Relaxed point defects in Sc5SbNi2 (I4/mcm)

Each is one defect in a periodic cell, named by the atoms that it adds and removes. Nearby atoms may have rearranged, and its site needn't be the most stable one. Unless it was free, the lattice is the bulk crystal's, which may come from another functional.

One Sc vacancy (Ni16Sb8Sc39, net moment 1.5 μB), relaxed in r2SCAN:
63
Lattice="-7.1265 -7.1265 0 7.1265 -7.1265 0 0 0 12.4854" pbc="T T T"
Ni 0.977 -11.505 0
Ni -0.948 -9.76 0
Ni -4.379 -8.103 0
Ni 2.633 -8.074 0
Sc 0 -7.126 0
Ni -2.633 -6.179 0
Ni 4.379 -6.15 0
Ni 0.948 -4.493 0
Sc -3.563 -3.563 0
Sc 3.563 -3.563 0
Ni -0.977 -2.748 0
Sc -1.079 -11.905 1.649
Sc 4.779 -8.206 1.649
Sc -4.779 -6.047 1.649
Sc 1.079 -2.348 1.649
Sc 1.096 -9.588 1.716
Sc -2.461 -8.222 1.716
Sc 2.461 -6.031 1.716
Sc -1.096 -4.665 1.716
Sb 0 -7.126 3.124
Sb -3.563 -3.563 3.103
Sb 3.563 -3.563 3.103
Sb 0 0 3.185
Sc 1.12 -11.803 4.536
Sc -1.119 -9.584 4.535
Sc -4.677 -8.247 4.536
Sc 2.458 -8.245 4.535
Sc -2.458 -6.008 4.535
Sc 4.677 -6.006 4.536
Sc 1.119 -4.669 4.535
Sc -1.12 -2.45 4.536
Ni -0.939 -11.614 6.243
Ni 0.932 -9.754 6.243
Ni -2.628 -8.058 6.243
Ni 4.487 -8.065 6.243
Sc 0 -7.126 6.243
Ni -4.487 -6.188 6.243
Ni 2.628 -6.195 6.243
Ni -0.932 -4.499 6.243
Sc -3.563 -3.563 6.243
Sc 3.563 -3.563 6.243
Ni 0.939 -2.639 6.243
Sc 0 0 6.243
Sc 1.12 -11.803 7.949
Sc -4.677 -8.247 7.949
Sc 4.677 -6.006 7.949
Sc -1.12 -2.45 7.949
Sc -1.119 -9.584 7.951
Sc 2.458 -8.245 7.951
Sc -2.458 -6.008 7.951
Sc 1.119 -4.669 7.951
Sb 0 0 9.3
Sb 0 -7.126 9.361
Sb -3.563 -3.563 9.383
Sb 3.563 -3.563 9.383
Sc -1.079 -11.905 10.836
Sc 1.096 -9.588 10.769
Sc -2.461 -8.222 10.769
Sc 4.779 -8.206 10.836
Sc -4.779 -6.047 10.836
Sc 2.461 -6.031 10.769
Sc -1.096 -4.665 10.769
Sc 1.079 -2.348 10.836

One Ni vacancy (Ni15Sb8Sc40, net moment 0.3 μB), relaxed in r2SCAN:
63
Lattice="-7.1265 -7.1265 0 7.1265 -7.1265 0 0 0 12.4854" pbc="T T T"
Ni 0.938 -11.624 0
Sc -3.571 -10.658 0
Ni -0.934 -9.752 0
Ni -4.48 -8.043 0
Sc -7.095 -7.134 0
Sc -0.109 -7.103 0
Ni -2.61 -6.173 0
Ni 4.544 -6.146 0
Ni 0.946 -4.538 0
Sc -3.54 -3.672 0
Ni -0.975 -2.617 0
Sc -1.153 -11.843 1.717
Sc 1.029 -9.661 1.72
Sc -2.455 -8.242 1.717
Sc 4.722 -8.227 1.679
Sc -4.679 -6.018 1.717
Sc 2.463 -5.967 1.679
Sc -1.084 -4.647 1.71
Sc 1.119 -2.444 1.699
Sb 3.544 -10.647 3.092
Sb 0.043 -7.146 3.092
Sb 3.554 -3.559 3.13
Sb 0.004 -0.009 3.13
Sc 1.107 -11.799 4.534
Sc -1.11 -9.583 4.534
Sc -4.657 -8.22 4.546
Sc 2.447 -8.243 4.545
Sc -2.433 -5.997 4.525
Sc 4.659 -6.03 4.532
Sc 1.104 -4.674 4.533
Sc -1.111 -2.459 4.533
Ni -0.949 -11.639 6.243
Sc 3.561 -10.688 6.243
Ni 0.932 -9.758 6.243
Ni 4.501 -8.067 6.243
Ni -2.604 -8.047 6.243
Sc 0.002 -7.129 6.243
Ni -4.484 -6.168 6.243
Ni 2.623 -6.189 6.243
Ni -0.942 -4.505 6.243
Sc 3.56 -3.564 6.243
Ni 0.933 -2.63 6.243
Sc 0 -0.004 6.243
Sc -4.657 -8.22 7.94
Sc 2.447 -8.243 7.941
Sc 1.107 -11.799 7.952
Sc -1.11 -9.583 7.952
Sc -2.433 -5.997 7.96
Sc 4.659 -6.03 7.954
Sc 1.104 -4.674 7.952
Sc -1.111 -2.459 7.952
Sb 3.544 -10.647 9.393
Sb 0.043 -7.146 9.393
Sb 3.554 -3.559 9.356
Sb 0.004 -0.009 9.356
Sc -1.153 -11.843 10.768
Sc 1.029 -9.661 10.765
Sc -2.455 -8.242 10.768
Sc 4.722 -8.227 10.806
Sc -4.679 -6.018 10.768
Sc 2.463 -5.967 10.806
Sc -1.084 -4.647 10.775
Sc 1.119 -2.444 10.787

One Sb vacancy (Ni16Sb7Sc40, net moment 2.8 μB), relaxed in r2SCAN:
63
Lattice="-7.1265 -7.1265 0 7.1265 -7.1265 0 0 0 12.4854" pbc="T T T"
Ni -0.95 -9.762 0.027
Ni 2.636 -8.077 0.027
Sc 0 -7.126 0.014
Ni -2.636 -6.176 0.027
Ni 0.95 -4.491 0.027
Sc -3.563 -3.563 0.035
Sc 3.563 -3.563 0.035
Ni 0.92 -11.669 0.059
Ni -4.542 -8.046 0.059
Ni 4.542 -6.207 0.059
Ni -0.92 -2.584 0.059
Sc -1.112 -11.818 1.727
Sc 1.1 -9.59 1.72
Sc -2.463 -8.226 1.72
Sc 4.691 -8.239 1.727
Sc -4.691 -6.014 1.727
Sc 2.463 -6.027 1.72
Sc -1.1 -4.663 1.72
Sc 1.112 -2.435 1.727
Sb 0 -7.126 3.121
Sb -3.563 -3.563 3.121
Sb 3.563 -3.563 3.121
Sc 1.112 -11.818 4.515
Sc -1.1 -9.59 4.523
Sc -4.691 -8.239 4.515
Sc 2.463 -8.226 4.523
Sc -2.463 -6.027 4.523
Sc 4.691 -6.014 4.515
Sc 1.1 -4.663 4.523
Sc -1.112 -2.435 4.515
Ni -0.92 -11.669 6.184
Ni 0.95 -9.762 6.216
Ni -2.636 -8.077 6.216
Ni 4.542 -8.046 6.184
Sc 0 -7.126 6.229
Ni -4.542 -6.207 6.184
Ni 2.636 -6.176 6.216
Ni -0.95 -4.491 6.216
Sc -3.563 -3.563 6.208
Sc 3.563 -3.563 6.208
Ni 0.92 -2.584 6.184
Sc 0 0 6.262
Sc 1.112 -11.794 7.936
Sc -1.107 -9.583 7.929
Sc -4.668 -8.239 7.936
Sc 2.457 -8.233 7.929
Sc -2.457 -6.02 7.929
Sc 4.668 -6.014 7.936
Sc 1.107 -4.67 7.929
Sc -1.112 -2.459 7.936
Sb 0 -7.126 9.364
Sb -3.563 -3.563 9.364
Sb 3.563 -3.563 9.364
Sb 0 0 9.364
Sc -1.112 -11.794 10.792
Sc 1.107 -9.583 10.799
Sc -2.457 -8.233 10.799
Sc 4.668 -8.239 10.792
Sc -4.668 -6.014 10.792
Sc 2.457 -6.02 10.799
Sc -1.107 -4.67 10.799
Sc 1.112 -2.459 10.792
Sc 0 0 12.467
